Relaxed structures from a DFT study of an adlayer of NH3 on Ru(10-15)

They can include metastable forms and reference structures, such as a clean host or a free molecule. Learned potentials proposed many of the starting structures, and made any amorphous part.

A slab (H30N10Ru80), relaxed in rev-vdW-DF2 with the first 40 atoms held:
120
Lattice="12.5651 0 0 -1.1695 10.7792 0 0 0 22.5" pbc="T T F"
Ru 6.883 0.747 6
Ru 6.591 3.442 6
Ru 6.299 6.136 6
Ru 6.006 8.831 6
Ru 0.308 0.034 6.134
Ru 0.016 2.728 6.134
Ru -0.276 5.423 6.134
Ru -0.569 8.118 6.134
Ru 4.544 1.856 6.804
Ru 4.252 4.551 6.804
Ru 3.96 7.246 6.804
Ru 3.667 9.941 6.804
Ru 10.535 1.143 6.937
Ru 10.242 3.838 6.937
Ru 9.95 6.533 6.937
Ru 9.657 9.227 6.937
Ru 2.498 0.271 7.607
Ru 2.205 2.966 7.607
Ru 1.913 5.661 7.607
Ru 1.621 8.355 7.607
Ru 8.196 2.252 7.741
Ru 7.903 4.947 7.741
Ru 7.611 7.642 7.741
Ru 7.318 10.337 7.741
Ru 0.159 1.381 8.411
Ru -0.134 4.075 8.411
Ru -0.426 6.77 8.411
Ru -0.718 9.465 8.411
Ru 6.149 0.667 8.544
Ru 5.857 3.362 8.544
Ru 5.564 6.057 8.544
Ru 5.272 8.752 8.544
Ru 10.385 2.49 9.214
Ru 10.092 5.185 9.214
Ru 9.8 7.88 9.214
Ru 9.508 10.574 9.214
Ru 3.81 1.777 9.348
Ru 3.518 4.471 9.348
Ru 3.225 7.166 9.348
Ru 2.933 9.861 9.348
Ru 8.335 0.905 10.006
Ru 8.057 3.598 10.018
Ru 7.75 6.295 10.007
Ru 7.473 8.988 10.018
Ru 1.766 0.192 10.113
Ru 1.468 2.891 10.112
Ru 1.181 5.581 10.112
Ru 0.884 8.281 10.112
Ru 5.992 2.009 10.796
Ru 5.715 4.714 10.79
Ru 5.407 7.398 10.796
Ru 5.13 10.103 10.79
Ru 11.98 1.291 10.941
Ru 11.394 6.68 10.941
Ru 11.104 9.403 10.95
Ru 11.688 4.014 10.951
Ru 3.922 0.446 11.636
Ru 3.634 3.107 11.623
Ru 3.338 5.836 11.636
Ru 3.049 8.496 11.623
Ru 9.631 2.399 11.721
Ru 9.343 5.114 11.712
Ru 9.047 7.789 11.721
Ru 8.759 10.505 11.713
Ru 1.571 1.536 12.317
Ru 1.315 4.247 12.332
Ru 0.987 6.925 12.316
Ru 0.732 9.636 12.332
Ru 7.521 0.814 12.477
Ru 7.264 3.506 12.501
Ru 6.938 6.204 12.479
Ru 6.679 8.896 12.5
Ru 11.876 2.672 13.112
Ru 11.602 5.37 13.123
Ru 11.293 8.062 13.111
Ru 11.016 10.758 13.122
Ru 5.288 1.914 13.278
Ru 4.954 4.628 13.254
Ru 4.705 7.305 13.278
Ru 4.369 10.018 13.254
H 9.111 3.202 14.344
H 8.541 8.635 14.328
N 8.123 3.444 14.546
N 7.555 8.877 14.538
H 3.2 0.926 14.681
H 3.129 2.578 14.678
H 2.616 6.315 14.681
H 2.542 7.966 14.673
H 9.717 6.021 14.803
H 10.438 0.712 14.937
N 3.74 1.779 14.916
N 3.154 7.168 14.914
H 8.046 4.344 15.037
H 7.481 9.795 14.995
N 11.243 0.096 15.136
H 7.691 2.679 15.081
N 10.562 5.496 15.085
H 7.134 8.13 15.104
H 0.427 3.829 15.215
H -0.087 9.175 15.194
N -0.029 2.905 15.258
N -0.592 8.277 15.253
H 0.712 2.205 15.396
H 10.268 4.582 15.446
H 0.112 7.54 15.394
N 5.221 4.673 15.468
H 9.711 9.971 15.457
N 4.634 10.055 15.469
H 6.37 0.113 15.668
H 5.792 5.509 15.659
H 5.702 3.838 15.822
H 11.019 6.003 15.85
H 5.119 9.219 15.816
H 11.789 0.505 15.901
H 3.957 1.793 15.919
H 3.369 7.186 15.918
H 4.335 4.767 15.976
H 3.747 10.14 15.976
H 11.893 2.884 16.062
H 11.339 8.302 16.064

A slab (H30N10Ru80), relaxed in rev-vdW-DF2 with the first 40 atoms held:
120
Lattice="12.5651 0 0 -1.1695 10.7792 0 0 0 22.5" pbc="T T F"
Ru 6.883 0.747 6
Ru 6.591 3.442 6
Ru 6.299 6.136 6
Ru 6.006 8.831 6
Ru 0.308 0.034 6.134
Ru 0.016 2.728 6.134
Ru -0.276 5.423 6.134
Ru -0.569 8.118 6.134
Ru 4.544 1.856 6.804
Ru 4.252 4.551 6.804
Ru 3.96 7.246 6.804
Ru 3.667 9.941 6.804
Ru 10.535 1.143 6.937
Ru 10.242 3.838 6.937
Ru 9.95 6.533 6.937
Ru 9.657 9.227 6.937
Ru 2.498 0.271 7.607
Ru 2.205 2.966 7.607
Ru 1.913 5.661 7.607
Ru 1.621 8.355 7.607
Ru 8.196 2.252 7.741
Ru 7.903 4.947 7.741
Ru 7.611 7.642 7.741
Ru 7.318 10.337 7.741
Ru 0.159 1.381 8.411
Ru -0.134 4.075 8.411
Ru -0.426 6.77 8.411
Ru -0.718 9.465 8.411
Ru 6.149 0.667 8.544
Ru 5.857 3.362 8.544
Ru 5.564 6.057 8.544
Ru 5.272 8.752 8.544
Ru 10.385 2.49 9.214
Ru 10.092 5.185 9.214
Ru 9.8 7.88 9.214
Ru 9.508 10.574 9.214
Ru 3.81 1.777 9.348
Ru 3.518 4.471 9.348
Ru 3.225 7.166 9.348
Ru 2.933 9.861 9.348
Ru 8.35 0.903 10.018
Ru 8.042 3.6 10.006
Ru 7.765 6.293 10.018
Ru 7.458 8.989 10.006
Ru 1.761 0.196 10.112
Ru 1.474 2.886 10.113
Ru 1.176 5.586 10.112
Ru 0.889 8.276 10.113
Ru 6.007 2.019 10.79
Ru 5.699 4.703 10.796
Ru 5.423 7.408 10.79
Ru 5.115 10.093 10.796
Ru 11.687 3.986 10.941
Ru 11.103 9.376 10.941
Ru 11.981 1.319 10.95
Ru 11.396 6.709 10.95
Ru 3.926 0.412 11.623
Ru 3.63 3.141 11.636
Ru 3.341 5.801 11.623
Ru 3.045 8.531 11.636
Ru 9.636 2.42 11.712
Ru 9.339 5.094 11.721
Ru 9.052 7.81 11.712
Ru 8.754 10.483 11.721
Ru 1.608 1.552 12.332
Ru 1.279 4.231 12.316
Ru 1.023 6.942 12.332
Ru 0.695 9.62 12.317
Ru 7.556 0.812 12.5
Ru 7.229 3.509 12.478
Ru 6.972 6.202 12.5
Ru 6.645 8.899 12.478
Ru 11.893 2.675 13.122
Ru 11.585 5.367 13.111
Ru 11.309 8.065 13.122
Ru 11 10.757 13.111
Ru 5.246 1.933 13.254
Ru 4.997 4.61 13.278
Ru 4.661 7.323 13.253
Ru 4.412 9.999 13.278
H 9.41 0.532 14.335
H 8.827 5.921 14.334
N 8.423 0.774 14.542
N 7.841 6.163 14.541
H 2.908 3.621 14.681
H 2.836 5.273 14.676
H 2.325 9.009 14.682
H 2.251 10.661 14.676
H 10.072 3.372 14.864
N 3.447 4.474 14.915
H 9.492 8.762 14.87
N 2.863 9.863 14.915
H 8.346 1.682 15.015
H 7.765 7.071 15.014
H 7.997 0.017 15.092
N 10.898 2.801 15.109
H 7.415 5.406 15.092
N 10.318 8.189 15.111
H 0.749 1.119 15.205
H 0.171 6.504 15.204
N 0.272 0.206 15.255
N -0.31 5.593 15.255
H 0.411 4.873 15.396
H -0.173 10.268 15.397
H 10.568 1.892 15.452
N 5.513 1.975 15.468
H 9.988 7.28 15.452
N 4.932 7.365 15.467
H 6.081 2.812 15.662
H 5.502 8.201 15.66
H 5.996 1.14 15.819
H 5.414 6.529 15.818
H 11.398 3.263 15.875
H 3.664 4.49 15.919
H 10.821 8.648 15.877
H 3.08 9.88 15.919
H 4.625 2.064 15.975
H 4.046 7.456 15.977
H 12.196 0.206 16.061
H 11.615 5.596 16.061

A slab (H30N10Ru80), relaxed in rev-vdW-DF2 with the first 40 atoms held:
120
Lattice="12.5651 0 0 -1.1695 10.7792 0 0 0 22.5" pbc="T T F"
Ru 6.883 0.747 6
Ru 6.591 3.442 6
Ru 6.299 6.136 6
Ru 6.006 8.831 6
Ru 0.308 0.034 6.134
Ru 0.016 2.728 6.134
Ru -0.276 5.423 6.134
Ru -0.569 8.118 6.134
Ru 4.544 1.856 6.804
Ru 4.252 4.551 6.804
Ru 3.96 7.246 6.804
Ru 3.667 9.941 6.804
Ru 10.535 1.143 6.937
Ru 10.242 3.838 6.937
Ru 9.95 6.533 6.937
Ru 9.657 9.227 6.937
Ru 2.498 0.271 7.607
Ru 2.205 2.966 7.607
Ru 1.913 5.661 7.607
Ru 1.621 8.355 7.607
Ru 8.196 2.252 7.741
Ru 7.903 4.947 7.741
Ru 7.611 7.642 7.741
Ru 7.318 10.337 7.741
Ru 0.159 1.381 8.411
Ru -0.134 4.075 8.411
Ru -0.426 6.77 8.411
Ru -0.718 9.465 8.411
Ru 6.149 0.667 8.544
Ru 5.857 3.362 8.544
Ru 5.564 6.057 8.544
Ru 5.272 8.752 8.544
Ru 10.385 2.49 9.214
Ru 10.092 5.185 9.214
Ru 9.8 7.88 9.214
Ru 9.508 10.574 9.214
Ru 3.81 1.777 9.348
Ru 3.518 4.471 9.348
Ru 3.225 7.166 9.348
Ru 2.933 9.861 9.348
Ru 8.342 0.906 10.017
Ru 8.044 3.592 10.006
Ru 7.75 6.3 10.005
Ru 7.466 8.99 10.017
Ru 1.765 0.19 10.119
Ru 1.47 2.888 10.114
Ru 1.181 5.577 10.11
Ru 0.885 8.277 10.115
Ru 5.987 2.015 10.799
Ru 5.715 4.712 10.78
Ru 5.404 7.403 10.797
Ru 5.132 10.1 10.807
Ru 11.98 1.291 10.939
Ru 11.386 6.677 10.946
Ru 11.111 9.395 10.947
Ru 11.688 4.008 10.951
Ru 3.922 0.441 11.634
Ru 3.632 3.098 11.632
Ru 3.336 5.837 11.633
Ru 3.049 8.499 11.633
Ru 9.634 2.412 11.709
Ru 9.325 5.101 11.703
Ru 9.049 7.796 11.709
Ru 8.778 10.495 11.699
Ru 1.566 1.533 12.321
Ru 1.314 4.246 12.333
Ru 0.98 6.905 12.317
Ru 0.735 9.622 12.339
Ru 7.548 0.846 12.512
Ru 7.233 3.536 12.474
Ru 6.943 6.186 12.473
Ru 6.677 8.882 12.512
Ru 11.883 2.653 13.115
Ru 11.59 5.349 13.119
Ru 11.29 8.044 13.115
Ru 10.981 10.739 13.125
Ru 5.286 1.95 13.28
Ru 4.979 4.631 13.251
Ru 4.705 7.31 13.279
Ru 4.348 10.017 13.262
H 9.494 1.334 14.268
H 8.673 8.767 14.265
N 8.495 1.21 14.525
N 7.667 8.731 14.527
H 9.532 4.477 14.563
H 3.207 0.975 14.703
H 3.126 2.628 14.677
H 2.674 6.234 14.689
H 2.532 7.88 14.713
H 8.122 2.122 14.821
N 10.179 5.235 14.841
H 9.625 6.102 14.786
N 3.742 1.834 14.921
N 3.182 7.104 14.922
H 7.45 7.781 14.859
H 0.279 3.909 15.215
H 8.4 0.542 15.303
N -0.096 2.948 15.277
H -0.1 7.022 15.26
N -0.611 7.918 15.271
H 7.464 9.405 15.278
N 10.635 10.7 15.334
N 5.427 4.676 15.434
H 0.089 8.665 15.375
H 0.699 2.329 15.48
N 4.559 10.05 15.476
H 11.207 0.703 15.622
H 6.093 3.91 15.598
H 5.902 5.571 15.605
H 10.16 9.832 15.606
H 6.13 0.165 15.786
H 10.49 5.087 15.808
H 5.147 9.273 15.804
H 3.969 1.863 15.922
H 3.421 7.109 15.921
H 3.638 9.953 15.92
H -1.051 10.759 15.864
H 11.799 2.901 16.056
H 4.637 4.581 16.081
H 11.321 7.928 16.083

A slab (H30N10Ru80), relaxed in rev-vdW-DF2 with the first 40 atoms held:
120
Lattice="12.5651 0 0 -1.1695 10.7792 0 0 0 22.5" pbc="T T F"
Ru 6.883 0.747 6
Ru 6.591 3.442 6
Ru 6.299 6.136 6
Ru 6.006 8.831 6
Ru 0.308 0.034 6.134
Ru 0.016 2.728 6.134
Ru -0.276 5.423 6.134
Ru -0.569 8.118 6.134
Ru 4.544 1.856 6.804
Ru 4.252 4.551 6.804
Ru 3.96 7.246 6.804
Ru 3.667 9.941 6.804
Ru 10.535 1.143 6.937
Ru 10.242 3.838 6.937
Ru 9.95 6.533 6.937
Ru 9.657 9.227 6.937
Ru 2.498 0.271 7.607
Ru 2.205 2.966 7.607
Ru 1.913 5.661 7.607
Ru 1.621 8.355 7.607
Ru 8.196 2.252 7.741
Ru 7.903 4.947 7.741
Ru 7.611 7.642 7.741
Ru 7.318 10.337 7.741
Ru 0.159 1.381 8.411
Ru -0.134 4.075 8.411
Ru -0.426 6.77 8.411
Ru -0.718 9.465 8.411
Ru 6.149 0.667 8.544
Ru 5.857 3.362 8.544
Ru 5.564 6.057 8.544
Ru 5.272 8.752 8.544
Ru 10.385 2.49 9.214
Ru 10.092 5.185 9.214
Ru 9.8 7.88 9.214
Ru 9.508 10.574 9.214
Ru 3.81 1.777 9.348
Ru 3.518 4.471 9.348
Ru 3.225 7.166 9.348
Ru 2.933 9.861 9.348
Ru 8.348 0.904 10.017
Ru 8.043 3.598 10.003
Ru 7.761 6.292 10.018
Ru 7.457 8.989 10.006
Ru 1.759 0.191 10.112
Ru 1.476 2.894 10.115
Ru 1.174 5.581 10.114
Ru 0.891 8.282 10.114
Ru 5.987 2.012 10.797
Ru 5.718 4.705 10.789
Ru 5.404 7.403 10.799
Ru 5.134 10.092 10.789
Ru 11.972 1.314 10.946
Ru 11.7 3.988 10.948
Ru 11.383 6.706 10.949
Ru 11.11 9.377 10.951
Ru 3.922 0.439 11.623
Ru 3.638 3.096 11.64
Ru 3.338 5.828 11.623
Ru 3.052 8.486 11.64
Ru 9.62 2.422 11.723
Ru 9.359 5.095 11.699
Ru 9.032 7.809 11.712
Ru 8.776 10.487 11.701
Ru 1.563 1.553 12.316
Ru 1.323 4.235 12.34
Ru 0.971 6.943 12.319
Ru 0.736 9.619 12.336
Ru 7.56 0.802 12.506
Ru 7.228 3.478 12.473
Ru 6.975 6.189 12.512
Ru 6.649 8.869 12.48
Ru 11.885 2.666 13.126
Ru 11.583 5.364 13.114
Ru 11.294 8.062 13.13
Ru 11.01 10.758 13.114
Ru 5.3 1.941 13.282
Ru 4.95 4.611 13.252
Ru 4.715 7.33 13.283
Ru 4.368 10.003 13.251
H 9.519 0.729 14.234
H 8.922 5.975 14.3
N 8.52 0.689 14.508
N 7.91 5.939 14.519
H 9.135 8.433 14.514
H 2.702 6.248 14.647
H 3.318 0.839 14.661
H 3.045 2.469 14.667
H 2.458 7.88 14.668
N 3.748 1.747 14.907
H 7.71 4.999 14.883
N 3.151 7.146 14.899
H 10.163 3.346 14.998
N 10.049 8.236 14.968
H 7.184 10.569 14.975
H 8.242 1.487 15.095
H 0.821 1.051 15.217
N 10.994 2.759 15.165
H 7.626 6.67 15.185
N 0.33 0.147 15.27
N -0.373 5.602 15.268
H -0.025 6.572 15.286
H -0.126 10.187 15.34
H 0.439 4.979 15.377
H 10.673 1.849 15.512
N 5.129 4.625 15.477
N 4.605 10.015 15.468
H 9.949 7.406 15.563
H 10.263 9.038 15.567
H 5.782 3.873 15.74
H 5.285 9.275 15.696
H 6.119 0.143 15.803
H 5.479 5.527 15.823
H 3.954 1.774 15.912
H 11.562 3.191 15.901
H 4.228 4.44 15.93
H 3.355 7.162 15.906
H 3.728 9.807 15.958
H 12.318 0.143 16.124
H 11.546 5.468 16.058

A slab (H36N12Ru80), relaxed in rev-vdW-DF2 with the first 40 atoms held:
128
Lattice="12.5651 0 0 -1.1695 10.7792 0 0 0 22.5" pbc="T T F"
Ru 6.883 0.747 6
Ru 6.591 3.442 6
Ru 6.299 6.136 6
Ru 6.006 8.831 6
Ru 0.308 0.034 6.134
Ru 0.016 2.728 6.134
Ru -0.276 5.423 6.134
Ru -0.569 8.118 6.134
Ru 4.544 1.856 6.804
Ru 4.252 4.551 6.804
Ru 3.96 7.246 6.804
Ru 3.667 9.941 6.804
Ru 10.535 1.143 6.937
Ru 10.242 3.838 6.937
Ru 9.95 6.533 6.937
Ru 9.657 9.227 6.937
Ru 2.498 0.271 7.607
Ru 2.205 2.966 7.607
Ru 1.913 5.661 7.607
Ru 1.621 8.355 7.607
Ru 8.196 2.252 7.741
Ru 7.903 4.947 7.741
Ru 7.611 7.642 7.741
Ru 7.318 10.337 7.741
Ru 0.159 1.381 8.411
Ru -0.134 4.075 8.411
Ru -0.426 6.77 8.411
Ru -0.718 9.465 8.411
Ru 6.149 0.667 8.544
Ru 5.857 3.362 8.544
Ru 5.564 6.057 8.544
Ru 5.272 8.752 8.544
Ru 10.385 2.49 9.214
Ru 10.092 5.185 9.214
Ru 9.8 7.88 9.214
Ru 9.508 10.574 9.214
Ru 3.81 1.777 9.348
Ru 3.518 4.471 9.348
Ru 3.225 7.166 9.348
Ru 2.933 9.861 9.348
Ru 8.329 0.911 9.998
Ru 8.051 3.6 10.005
Ru 7.742 6.287 9.993
Ru 7.451 8.989 9.997
Ru 1.764 0.189 10.116
Ru 1.476 2.885 10.129
Ru 1.187 5.583 10.145
Ru 0.892 8.273 10.125
Ru 6.007 2.014 10.798
Ru 5.718 4.713 10.794
Ru 5.423 7.404 10.788
Ru 5.114 10.102 10.782
Ru 11.981 1.296 10.93
Ru 11.686 3.988 10.942
Ru 11.39 6.696 10.941
Ru 11.086 9.378 10.939
Ru 3.916 0.427 11.648
Ru 3.651 3.14 11.636
Ru 3.364 5.808 11.647
Ru 3.051 8.509 11.64
Ru 9.643 2.405 11.708
Ru 9.339 5.115 11.713
Ru 9.035 7.788 11.675
Ru 8.729 10.495 11.686
Ru 1.583 1.488 12.332
Ru 0.633 9.63 12.333
Ru 1.277 4.202 12.363
Ru 0.972 6.95 12.376
Ru 7.553 0.786 12.466
Ru 7.319 3.508 12.501
Ru 6.992 6.227 12.464
Ru 6.689 8.934 12.464
Ru 11.831 2.621 13.12
Ru 11.465 5.333 13.114
Ru 11.209 8.048 13.135
Ru 10.964 10.729 13.116
Ru 4.426 10.03 13.249
Ru 5.268 1.949 13.27
Ru 5.032 4.67 13.278
Ru 4.747 7.337 13.269
H 9.303 3.939 14.156
H 2.922 4.732 14.285
H 8.814 8.24 14.265
N 2.102 4.098 14.42
H 2.615 7.378 14.435
H 2.101 9.767 14.42
H 2.477 3.139 14.507
N 8.361 3.644 14.493
N 1.597 7.15 14.495
H 8.629 10.195 14.481
N 10.602 0.014 14.739
H 10.219 0.966 14.663
N 9.642 7.804 14.729
H 9.37 6.811 14.766
H 1.069 7.947 14.877
H 8.467 2.739 14.97
N 2.933 10.093 14.953
H 7.994 4.367 15.129
H 1.477 6.346 15.118
H 3.877 0.29 15.181
H 6.679 0.943 15.207
H 1.606 4.356 15.288
N 5.562 7.686 15.35
H 5.868 8.669 15.265
N 6.023 1.719 15.418
N 12.005 2.513 15.36
N 11.511 5.563 15.366
H 6.411 7.112 15.449
H 11.553 6.587 15.484
H -0.272 10.31 15.472
N 5.036 4.659 15.555
H 12.334 1.593 15.71
H 0.145 3.184 15.681
H 9.739 8.175 15.684
H 9.748 10.61 15.7
H 6.569 2.501 15.793
H 10.655 5.231 15.834
H 3.024 9.541 15.814
H 11.139 2.744 15.863
H 4.655 3.768 15.894
H -0.266 5.177 15.906
H 4.435 5.409 15.917
H 5.964 4.79 15.98
H 5.398 1.4 16.169
H 4.981 7.592 16.195
N -0.395 10.694 16.43
H 1.671 0.349 16.677
H -0.508 9.893 17.061

A slab (H36N12Ru80), relaxed in rev-vdW-DF2 with the first 40 atoms held:
128
Lattice="12.5651 0 0 -1.1695 10.7792 0 0 0 22.5" pbc="T T F"
Ru 6.883 0.747 6
Ru 6.591 3.442 6
Ru 6.299 6.136 6
Ru 6.006 8.831 6
Ru 0.308 0.034 6.134
Ru 0.016 2.728 6.134
Ru -0.276 5.423 6.134
Ru -0.569 8.118 6.134
Ru 4.544 1.856 6.804
Ru 4.252 4.551 6.804
Ru 3.96 7.246 6.804
Ru 3.667 9.941 6.804
Ru 10.535 1.143 6.937
Ru 10.242 3.838 6.937
Ru 9.95 6.533 6.937
Ru 9.657 9.227 6.937
Ru 2.498 0.271 7.607
Ru 2.205 2.966 7.607
Ru 1.913 5.661 7.607
Ru 1.621 8.355 7.607
Ru 8.196 2.252 7.741
Ru 7.903 4.947 7.741
Ru 7.611 7.642 7.741
Ru 7.318 10.337 7.741
Ru 0.159 1.381 8.411
Ru -0.134 4.075 8.411
Ru -0.426 6.77 8.411
Ru -0.718 9.465 8.411
Ru 6.149 0.667 8.544
Ru 5.857 3.362 8.544
Ru 5.564 6.057 8.544
Ru 5.272 8.752 8.544
Ru 10.385 2.49 9.214
Ru 10.092 5.185 9.214
Ru 9.8 7.88 9.214
Ru 9.508 10.574 9.214
Ru 3.81 1.777 9.348
Ru 3.518 4.471 9.348
Ru 3.225 7.166 9.348
Ru 2.933 9.861 9.348
Ru 8.33 0.909 9.998
Ru 8.044 3.598 10.002
Ru 7.753 6.297 10.002
Ru 7.455 8.984 9.997
Ru 1.76 0.193 10.105
Ru 1.476 2.883 10.126
Ru 1.188 5.579 10.136
Ru 0.893 8.274 10.122
Ru 6.003 2.016 10.795
Ru 5.719 4.71 10.808
Ru 5.423 7.407 10.796
Ru 5.112 10.1 10.782
Ru 11.686 3.992 10.935
Ru 11.386 6.684 10.929
Ru 11.074 9.394 10.941
Ru 11.982 1.29 10.952
Ru 3.913 0.423 11.643
Ru 3.645 3.144 11.637
Ru 3.362 5.807 11.642
Ru 3.048 8.508 11.645
Ru 9.639 2.407 11.697
Ru 9.344 5.102 11.691
Ru 9.055 7.798 11.708
Ru 8.741 10.497 11.683
Ru 1.589 1.505 12.32
Ru 0.666 9.617 12.308
Ru 1.269 4.186 12.358
Ru 0.985 6.941 12.36
Ru 7.546 0.788 12.462
Ru 7.295 3.493 12.493
Ru 7 6.233 12.499
Ru 6.666 8.949 12.456
Ru 11.806 2.65 13.115
Ru 11.428 5.35 13.123
Ru 11.273 8.037 13.071
Ru 4.432 10.029 13.245
Ru 10.993 10.721 13.212
Ru 5.254 1.946 13.268
Ru 4.986 4.647 13.283
Ru 4.71 7.34 13.275
H 9.245 3.946 14.188
H 8.966 6.394 14.25
H 9.126 9.258 14.334
N 1.995 4.022 14.439
H 2.627 7.206 14.441
H 2.155 9.617 14.397
H 2.409 3.075 14.479
N 8.366 3.46 14.467
H 2.78 4.699 14.461
N 7.962 6.507 14.497
N 1.595 7.045 14.489
H 8.378 10.712 14.45
H 8.594 2.465 14.604
N 9.273 10.23 14.662
H 7.841 7.49 14.768
H 1.114 7.854 14.903
N 2.917 10.067 14.943
H 3.786 0.268 15.038
H 1.48 0.636 15.117
H 1.405 6.223 15.068
N 0.669 0.014 15.243
H 6.595 0.87 15.225
H 1.35 4.154 15.231
N 11.472 2.524 15.312
H 7.984 3.863 15.339
H 7.721 5.902 15.298
H 5.642 8.678 15.321
H -0.152 9.826 15.31
H 11.061 1.594 15.447
N 5.971 1.674 15.432
N 11.348 5.729 15.378
H 11.35 6.771 15.365
N 5.23 7.738 15.463
N 4.998 4.597 15.552
H 10.798 3.214 15.657
H 9.433 10.196 15.68
H 4.562 3.715 15.845
H 6.547 2.412 15.853
H -0.257 2.583 15.908
H 4.44 5.363 15.948
H 10.477 5.457 15.858
H 5.928 7.149 15.936
H 2.985 9.631 15.872
H 5.924 4.64 16.006
H -0.443 5.428 15.995
H 0.196 0.245 16.131
H 4.438 7.842 16.108
H 5.304 1.37 16.152

A slab (H36N12Ru80), relaxed in rev-vdW-DF2 with the first 40 atoms held:
128
Lattice="12.5651 0 0 -1.1695 10.7792 0 0 0 22.5" pbc="T T F"
Ru 6.883 0.747 6
Ru 6.591 3.442 6
Ru 6.299 6.136 6
Ru 6.006 8.831 6
Ru 0.308 0.034 6.134
Ru 0.016 2.728 6.134
Ru -0.276 5.423 6.134
Ru -0.569 8.118 6.134
Ru 4.544 1.856 6.804
Ru 4.252 4.551 6.804
Ru 3.96 7.246 6.804
Ru 3.667 9.941 6.804
Ru 10.535 1.143 6.937
Ru 10.242 3.838 6.937
Ru 9.95 6.533 6.937
Ru 9.657 9.227 6.937
Ru 2.498 0.271 7.607
Ru 2.205 2.966 7.607
Ru 1.913 5.661 7.607
Ru 1.621 8.355 7.607
Ru 8.196 2.252 7.741
Ru 7.903 4.947 7.741
Ru 7.611 7.642 7.741
Ru 7.318 10.337 7.741
Ru 0.159 1.381 8.411
Ru -0.134 4.075 8.411
Ru -0.426 6.77 8.411
Ru -0.718 9.465 8.411
Ru 6.149 0.667 8.544
Ru 5.857 3.362 8.544
Ru 5.564 6.057 8.544
Ru 5.272 8.752 8.544
Ru 10.385 2.49 9.214
Ru 10.092 5.185 9.214
Ru 9.8 7.88 9.214
Ru 9.508 10.574 9.214
Ru 3.81 1.777 9.348
Ru 3.518 4.471 9.348
Ru 3.225 7.166 9.348
Ru 2.933 9.861 9.348
Ru 8.343 0.908 10.002
Ru 8.05 3.6 10
Ru 7.744 6.286 9.994
Ru 7.452 8.998 9.995
Ru 1.764 0.191 10.121
Ru 1.475 2.885 10.125
Ru 1.186 5.583 10.133
Ru 0.893 8.274 10.12
Ru 5.996 2.013 10.793
Ru 5.719 4.713 10.794
Ru 5.42 7.406 10.787
Ru 5.119 10.095 10.79
Ru 11.987 1.306 10.936
Ru 11.68 3.983 10.92
Ru 11.377 6.702 10.934
Ru 11.102 9.377 10.931
Ru 3.636 3.128 11.639
Ru 3.36 5.814 11.637
Ru 3.055 8.511 11.647
Ru 3.918 0.426 11.651
Ru 9.651 2.412 11.698
Ru 9.339 5.11 11.72
Ru 9.029 7.8 11.685
Ru 8.754 10.487 11.708
Ru 1.589 1.501 12.335
Ru 0.672 9.626 12.332
Ru 1.275 4.222 12.356
Ru 0.966 6.943 12.365
Ru 7.559 0.803 12.498
Ru 7.286 3.517 12.502
Ru 6.989 6.237 12.46
Ru 6.677 8.904 12.46
Ru 11.787 2.656 13.132
Ru 11.493 5.343 13.063
Ru 11.217 8.024 13.131
Ru 10.984 10.729 13.114
Ru 5.264 1.94 13.226
Ru 5.01 4.631 13.274
Ru 4.73 7.325 13.269
Ru 4.425 10.035 13.27
H 9.242 3.682 14.33
H 9.381 1.234 14.427
N 2.028 4.216 14.437
H 2.755 4.955 14.429
N 8.477 0.743 14.526
H 2.521 3.314 14.495
N 8.228 3.806 14.512
H 9.291 6.875 14.536
N 1.562 7.185 14.489
H 2.604 7.236 14.491
H 8.948 8.475 14.531
H 8.084 4.801 14.732
H 1.153 8.094 14.747
H 2.263 10.2 14.663
H 7.478 10.521 14.685
N 9.696 7.798 14.764
H 1.223 6.473 15.142
N 3.175 10.053 15.135
H 1.366 4.338 15.212
H 7.878 1.119 15.271
H 2.207 1.288 15.3
H 7.91 3.222 15.297
H 6.393 7.157 15.347
N 10.938 10.511 15.326
N 11.812 2.79 15.354
N 5.446 7.563 15.381
N 5.299 4.381 15.507
H 5.558 8.575 15.53
H 11.32 9.565 15.45
H 5.478 3.367 15.607
H 11.596 6.136 15.611
H 4.547 0.1 15.708
H 11.818 3.764 15.704
H 3.113 9.219 15.732
H 0.169 0.385 15.818
H 0.08 2.327 15.752
H 10.991 2.34 15.774
H 9.913 7.829 15.769
H 10.006 10.549 15.756
H 6.089 4.892 15.925
H 4.461 4.602 16.061
H 4.923 7.153 16.166
N 1.919 1.406 16.29
N 11.773 5.683 16.53
H 2.424 2.223 16.65
H 2.293 0.597 16.797
H 10.859 5.559 16.98
H -0.268 6.353 17.106
